Relaxed structures from a DFT study of H2Se adsorbed on hydroxylated anatase TiO2(001), with 4.7 terminal OH per nm²

They can include metastable forms and reference structures, such as a clean host or a free molecule. Learned potentials proposed many of the starting structures, and made any amorphous part.

A slab (H14O78SeTi36), relaxed in r2SCAN+rVV10 with the first 63 atoms held:
129
Lattice="11.3252 0 0 0 11.3252 0 0 0 29" pbc="T T F"
H 8.209 0.358 5
H 1.219 0.565 5.51
H 5.074 3.08 5.616
O 7.602 0.597 5.709
H 11.316 2.146 5.725
O 0.296 0.587 5.818
O 3.492 0.589 5.821
H 3.692 1.567 5.768
H 7.426 2.144 5.76
O 11.254 3.138 5.788
O 4.137 3.077 5.883
O 7.269 3.125 5.881
O 0.017 5.879 6.621
O 3.733 5.895 6.627
O 7.56 5.909 6.598
O 11.28 9.149 6.622
O 3.805 9.166 6.598
O 7.571 9.197 6.658
Ti 11.31 4.165 7.205
Ti 3.755 10.856 7.22
Ti 7.536 10.867 7.233
Ti 3.772 4.221 7.28
Ti 7.527 4.213 7.252
Ti 11.322 10.812 7.269
Ti -0.001 7.499 7.414
Ti 3.772 7.538 7.405
Ti 7.549 7.511 7.417
O 9.453 11.131 7.65
O 5.666 11.151 7.643
O 1.909 3.917 7.657
O 9.411 4.004 7.693
O 5.644 4.198 7.778
O 5.663 7.532 7.775
O 9.434 7.519 7.785
O 1.884 7.566 7.78
O 1.871 10.9 7.752
O 3.765 3.738 9.233
O 7.541 3.722 9.218
O 11.323 3.737 9.187
O 7.551 11.246 9.197
O 11.315 11.25 9.237
O 3.781 11.277 9.204
O 3.774 7.502 9.328
O 7.546 7.479 9.333
O 11.324 7.494 9.337
Ti 1.874 3.714 9.639
Ti 9.431 3.734 9.633
Ti 5.655 11.305 9.639
Ti 9.438 11.298 9.65
Ti 5.659 3.75 9.663
Ti 1.887 7.501 9.727
Ti 5.658 7.518 9.728
Ti 9.437 7.51 9.728
Ti 1.89 11.271 9.658
O 1.877 1.839 10.058
O 5.665 1.846 10.059
O 9.434 1.844 10.06
O 1.883 5.615 10.093
O 5.657 5.631 10.125
O 9.435 5.617 10.103
O 1.894 9.389 10.119
O 5.66 9.404 10.093
O 9.427 9.398 10.096
O 5.645 11.285 11.602
O 9.437 11.296 11.637
O 1.869 3.722 11.672
O 5.669 3.722 11.694
O 9.43 3.724 11.68
O 1.885 7.512 11.671
O 5.658 7.516 11.699
O 9.431 7.508 11.687
O 1.885 11.295 11.656
Ti 1.883 9.413 12.04
Ti 5.655 9.408 12.031
Ti 9.43 9.414 12.029
Ti 5.651 1.826 12.077
Ti 1.883 1.86 12.105
Ti 9.432 1.864 12.098
Ti 1.879 5.611 12.097
Ti 5.667 5.587 12.125
Ti 9.437 5.601 12.127
O 3.769 9.414 12.437
O 7.543 9.412 12.423
O 11.32 9.393 12.427
O 3.763 1.849 12.53
O 7.55 1.814 12.51
O 11.313 1.813 12.548
O 3.777 5.614 12.53
O 11.323 5.6 12.542
O 7.542 5.62 12.576
O 5.665 1.398 13.963
O 1.896 6.033 13.992
O 1.878 9.42 13.993
O 9.431 9.417 13.973
O 5.66 9.467 13.982
O 1.885 1.696 14.089
O 9.408 1.697 14.097
O 5.634 5.785 14.115
O 9.453 5.872 14.07
Ti 7.544 9.399 14.346
Ti 11.317 9.41 14.346
Ti 3.77 9.429 14.357
Ti 0.003 1.433 14.519
Ti 3.788 1.411 14.508
Ti 7.536 1.376 14.47
Ti 0.012 6.101 14.515
Ti 3.771 6.098 14.482
Ti 7.559 6.055 14.553
O 3.807 7.775 15.119
O 7.529 7.768 15.129
O 7.594 11.046 15.142
O 11.293 11.085 15.112
O 11.304 7.798 15.154
O 3.73 11.056 15.164
O 4.111 2.501 15.877
O 7.127 2.506 15.876
O 0.248 5.044 15.917
O 3.423 4.968 15.902
O 11.304 2.511 15.993
H 3.869 3.471 15.956
H 0.151 4.046 15.97
H 7.455 4.04 15.974
O 7.61 5.026 15.986
H 6.174 2.495 16.098
H 2.491 4.979 16.182
H 10.647 2.39 16.722
H 8.82 3.999 17.789
Se 9.075 2.683 18.388
H 10.086 3.254 19.285

A slab (H14O78SeTi36), relaxed in r2SCAN+rVV10 with the first 63 atoms held:
129
Lattice="11.3252 0 0 0 11.3252 0 0 0 29" pbc="T T F"
H 8.209 0.358 5
H 1.219 0.565 5.51
H 5.074 3.08 5.616
O 7.602 0.597 5.709
H 11.316 2.146 5.725
O 0.296 0.587 5.818
O 3.492 0.589 5.821
H 3.692 1.567 5.768
H 7.426 2.144 5.76
O 11.254 3.138 5.788
O 4.137 3.077 5.883
O 7.269 3.125 5.881
O 0.017 5.879 6.621
O 3.733 5.895 6.627
O 7.56 5.909 6.598
O 11.28 9.149 6.622
O 3.805 9.166 6.598
O 7.571 9.197 6.658
Ti 11.31 4.165 7.205
Ti 3.755 10.856 7.22
Ti 7.536 10.867 7.233
Ti 3.772 4.221 7.28
Ti 7.527 4.213 7.252
Ti 11.322 10.812 7.269
Ti -0.001 7.499 7.414
Ti 3.772 7.538 7.405
Ti 7.549 7.511 7.417
O 9.453 11.131 7.65
O 5.666 11.151 7.643
O 1.909 3.917 7.657
O 9.411 4.004 7.693
O 5.644 4.198 7.778
O 5.663 7.532 7.775
O 9.434 7.519 7.785
O 1.884 7.566 7.78
O 1.871 10.9 7.752
O 3.765 3.738 9.233
O 7.541 3.722 9.218
O 11.323 3.737 9.187
O 7.551 11.246 9.197
O 11.315 11.25 9.237
O 3.781 11.277 9.204
O 3.774 7.502 9.328
O 7.546 7.479 9.333
O 11.324 7.494 9.337
Ti 1.874 3.714 9.639
Ti 9.431 3.734 9.633
Ti 5.655 11.305 9.639
Ti 9.438 11.298 9.65
Ti 5.659 3.75 9.663
Ti 1.887 7.501 9.727
Ti 5.658 7.518 9.728
Ti 9.437 7.51 9.728
Ti 1.89 11.271 9.658
O 1.877 1.839 10.058
O 5.665 1.846 10.059
O 9.434 1.844 10.06
O 1.883 5.615 10.093
O 5.657 5.631 10.125
O 9.435 5.617 10.103
O 1.894 9.389 10.119
O 5.66 9.404 10.093
O 9.427 9.398 10.096
O 5.652 11.287 11.607
O 9.44 11.296 11.637
O 1.873 3.721 11.674
O 5.668 3.722 11.694
O 9.427 3.725 11.678
O 1.885 7.51 11.67
O 5.66 7.517 11.699
O 9.43 7.509 11.687
O 1.882 11.292 11.654
Ti 1.885 9.411 12.039
Ti 5.66 9.409 12.03
Ti 9.432 9.415 12.029
Ti 5.658 1.83 12.082
Ti 1.881 1.856 12.109
Ti 9.433 1.866 12.095
Ti 1.877 5.609 12.096
Ti 5.669 5.588 12.125
Ti 9.431 5.602 12.126
O 3.772 9.411 12.434
O 7.546 9.408 12.424
O 11.322 9.384 12.427
O 3.767 1.84 12.529
O 7.553 1.814 12.515
O 11.312 1.818 12.548
O 3.776 5.616 12.53
O 11.321 5.595 12.541
O 7.54 5.619 12.575
O 5.666 1.439 13.982
O 1.892 6.034 13.992
O 1.883 9.413 13.992
O 9.435 9.437 13.976
O 5.66 9.476 13.98
O 1.886 1.669 14.079
O 9.415 1.704 14.094
O 5.631 5.786 14.115
O 9.45 5.874 14.066
Ti 7.546 9.406 14.347
Ti 11.319 9.4 14.344
Ti 3.774 9.423 14.352
Ti 3.786 1.403 14.502
Ti 7.543 1.389 14.487
Ti 11.311 1.425 14.524
Ti 0.006 6.088 14.511
Ti 3.77 6.094 14.476
Ti 7.556 6.058 14.56
O 3.809 7.773 15.117
O 7.527 7.778 15.126
O 0.01 11.081 15.12
O 7.587 11.055 15.143
O 11.305 7.792 15.15
O 3.725 11.054 15.169
O 4.04 2.471 15.914
O 7.189 2.512 15.899
O 0.226 5.01 15.894
O 3.412 4.952 15.888
O 11.319 2.464 16.028
H 3.839 3.455 15.956
H 0.075 4.027 16.013
O 7.615 5.057 15.997
H 7.556 4.066 16.059
H 2.472 4.96 16.142
H 6.254 2.508 16.172
H 0.434 2.085 16.826
H 1.797 11.177 17.36
H 2.945 1.565 17.63
Se 1.819 0.94 18.342

A slab (H14O78SeTi36), relaxed in r2SCAN+rVV10 with the first 63 atoms held:
129
Lattice="11.3252 0 0 0 11.3252 0 0 0 29" pbc="T T F"
H 8.209 0.358 5
H 1.219 0.565 5.51
H 5.074 3.08 5.616
O 7.602 0.597 5.709
H 11.316 2.146 5.725
O 0.296 0.587 5.818
O 3.492 0.589 5.821
H 3.692 1.567 5.768
H 7.426 2.144 5.76
O 11.254 3.138 5.788
O 4.137 3.077 5.883
O 7.269 3.125 5.881
O 0.017 5.879 6.621
O 3.733 5.895 6.627
O 7.56 5.909 6.598
O 11.28 9.149 6.622
O 3.805 9.166 6.598
O 7.571 9.197 6.658
Ti 11.31 4.165 7.205
Ti 3.755 10.856 7.22
Ti 7.536 10.867 7.233
Ti 3.772 4.221 7.28
Ti 7.527 4.213 7.252
Ti 11.322 10.812 7.269
Ti -0.001 7.499 7.414
Ti 3.772 7.538 7.405
Ti 7.549 7.511 7.417
O 9.453 11.131 7.65
O 5.666 11.151 7.643
O 1.909 3.917 7.657
O 9.411 4.004 7.693
O 5.644 4.198 7.778
O 5.663 7.532 7.775
O 9.434 7.519 7.785
O 1.884 7.566 7.78
O 1.871 10.9 7.752
O 3.765 3.738 9.233
O 7.541 3.722 9.218
O 11.323 3.737 9.187
O 7.551 11.246 9.197
O 11.315 11.25 9.237
O 3.781 11.277 9.204
O 3.774 7.502 9.328
O 7.546 7.479 9.333
O 11.324 7.494 9.337
Ti 1.874 3.714 9.639
Ti 9.431 3.734 9.633
Ti 5.655 11.305 9.639
Ti 9.438 11.298 9.65
Ti 5.659 3.75 9.663
Ti 1.887 7.501 9.727
Ti 5.658 7.518 9.728
Ti 9.437 7.51 9.728
Ti 1.89 11.271 9.658
O 1.877 1.839 10.058
O 5.665 1.846 10.059
O 9.434 1.844 10.06
O 1.883 5.615 10.093
O 5.657 5.631 10.125
O 9.435 5.617 10.103
O 1.894 9.389 10.119
O 5.66 9.404 10.093
O 9.427 9.398 10.096
O 5.641 11.285 11.607
O 9.454 11.294 11.64
O 1.887 3.722 11.668
O 5.664 3.721 11.695
O 9.404 3.724 11.669
O 1.882 7.513 11.669
O 5.658 7.519 11.698
O 9.446 7.506 11.693
O 1.878 11.294 11.659
Ti 1.88 9.414 12.042
Ti 5.669 9.409 12.03
Ti 9.46 9.412 12.043
Ti 5.646 1.828 12.081
Ti 1.881 1.863 12.103
Ti 9.42 1.866 12.089
Ti 1.881 5.613 12.09
Ti 5.666 5.589 12.123
Ti 9.426 5.595 12.122
O 3.775 9.411 12.437
O 7.559 9.41 12.421
O 3.757 1.831 12.536
O 7.54 1.791 12.495
O 11.309 1.836 12.527
O 3.776 5.62 12.527
O 11.321 5.568 12.523
O 0.012 9.385 12.464
O 7.534 5.634 12.569
O 5.661 1.457 13.986
O 1.892 6.045 13.977
O 1.889 9.411 14.003
O 9.449 9.416 13.984
O 5.672 9.472 13.983
O 1.872 1.746 14.096
O 9.395 1.773 14.081
O 5.626 5.783 14.117
O 9.444 5.78 14.071
Ti 3.796 9.432 14.347
Ti 7.574 9.399 14.337
Ti 0.033 9.396 14.405
Ti 3.778 1.425 14.518
Ti 7.538 1.392 14.469
Ti 11.31 1.49 14.494
Ti 0.002 6.035 14.488
Ti 3.765 6.1 14.476
Ti 7.552 6.042 14.56
O 11.224 11.153 15.01
O 11.231 7.723 15.084
O 3.807 7.783 15.128
O 7.544 7.763 15.113
O 7.607 11.058 15.123
O 3.72 11.06 15.159
O 4.053 2.493 15.91
O 7.208 2.495 15.912
O 0.31 5.006 15.91
O 3.381 4.974 15.886
H 3.839 3.469 15.975
H 0.134 4.03 16.042
O 7.59 5.052 16.01
O 11.246 2.49 16.063
H 7.531 4.061 16.056
H 2.428 4.949 16.1
H 6.276 2.483 16.192
H 10.617 2.246 16.75
H 2.261 8.478 17.024
Se 1.269 9.493 17.398
H 0.355 8.443 17.858

A slab (H14O78SeTi36), relaxed in r2SCAN+rVV10 with the first 63 atoms held:
129
Lattice="11.3252 0 0 0 11.3252 0 0 0 29" pbc="T T F"
H 8.209 0.358 5
H 1.219 0.565 5.51
H 5.074 3.08 5.616
O 7.602 0.597 5.709
H 11.316 2.146 5.725
O 0.296 0.587 5.818
O 3.492 0.589 5.821
H 3.692 1.567 5.768
H 7.426 2.144 5.76
O 11.254 3.138 5.788
O 4.137 3.077 5.883
O 7.269 3.125 5.881
O 0.017 5.879 6.621
O 3.733 5.895 6.627
O 7.56 5.909 6.598
O 11.28 9.149 6.622
O 3.805 9.166 6.598
O 7.571 9.197 6.658
Ti 11.31 4.165 7.205
Ti 3.755 10.856 7.22
Ti 7.536 10.867 7.233
Ti 3.772 4.221 7.28
Ti 7.527 4.213 7.252
Ti 11.322 10.812 7.269
Ti -0.001 7.499 7.414
Ti 3.772 7.538 7.405
Ti 7.549 7.511 7.417
O 9.453 11.131 7.65
O 5.666 11.151 7.643
O 1.909 3.917 7.657
O 9.411 4.004 7.693
O 5.644 4.198 7.778
O 5.663 7.532 7.775
O 9.434 7.519 7.785
O 1.884 7.566 7.78
O 1.871 10.9 7.752
O 3.765 3.738 9.233
O 7.541 3.722 9.218
O 11.323 3.737 9.187
O 7.551 11.246 9.197
O 11.315 11.25 9.237
O 3.781 11.277 9.204
O 3.774 7.502 9.328
O 7.546 7.479 9.333
O 11.324 7.494 9.337
Ti 1.874 3.714 9.639
Ti 9.431 3.734 9.633
Ti 5.655 11.305 9.639
Ti 9.438 11.298 9.65
Ti 5.659 3.75 9.663
Ti 1.887 7.501 9.727
Ti 5.658 7.518 9.728
Ti 9.437 7.51 9.728
Ti 1.89 11.271 9.658
O 1.877 1.839 10.058
O 5.665 1.846 10.059
O 9.434 1.844 10.06
O 1.883 5.615 10.093
O 5.657 5.631 10.125
O 9.435 5.617 10.103
O 1.894 9.389 10.119
O 5.66 9.404 10.093
O 9.427 9.398 10.096
O 5.646 11.284 11.599
O 9.437 11.297 11.638
O 1.868 3.722 11.672
O 5.669 3.722 11.694
O 9.431 3.725 11.68
O 1.886 7.512 11.672
O 5.659 7.516 11.7
O 9.429 7.509 11.687
O 1.884 11.295 11.655
Ti 1.883 9.413 12.04
Ti 5.656 9.408 12.031
Ti 9.43 9.415 12.029
Ti 5.65 1.825 12.074
Ti 1.881 1.86 12.106
Ti 9.432 1.865 12.1
Ti 1.879 5.611 12.098
Ti 5.668 5.587 12.125
Ti 9.436 5.602 12.127
O 3.769 9.416 12.437
O 7.543 9.414 12.425
O 11.32 9.393 12.427
O 7.55 1.816 12.51
O 3.762 1.851 12.528
O 3.778 5.616 12.531
O 11.323 5.603 12.542
O 11.312 1.815 12.553
O 7.542 5.619 12.578
O 5.662 1.377 13.954
O 1.896 6.024 13.995
O 1.878 9.421 13.993
O 9.431 9.416 13.973
O 5.66 9.467 13.983
O 1.886 1.692 14.087
O 9.405 1.698 14.1
O 5.635 5.78 14.118
O 9.453 5.873 14.069
Ti 7.544 9.398 14.347
Ti 11.316 9.412 14.345
Ti 3.771 9.429 14.357
Ti 0 1.435 14.525
Ti 3.787 1.407 14.502
Ti 7.531 1.374 14.468
Ti 0.012 6.103 14.515
Ti 3.773 6.096 14.483
Ti 7.56 6.051 14.557
O 3.806 7.773 15.116
O 7.529 7.766 15.128
O 7.598 11.045 15.146
O 11.292 11.087 15.113
O 11.305 7.8 15.153
O 3.728 11.056 15.165
O 4.135 2.508 15.86
O 7.091 2.504 15.862
H 3.879 3.475 15.948
O 3.433 4.968 15.908
O 0.236 5.052 15.922
H 6.126 2.519 16.039
O 11.323 2.513 15.995
H 7.469 4.043 15.999
H 0.154 4.053 15.964
O 7.621 5.028 15.993
H 2.506 4.985 16.202
H 10.737 2.41 16.784
H 8.241 2.325 17.914
H 9.114 4.206 17.853
Se 9.386 2.957 18.576
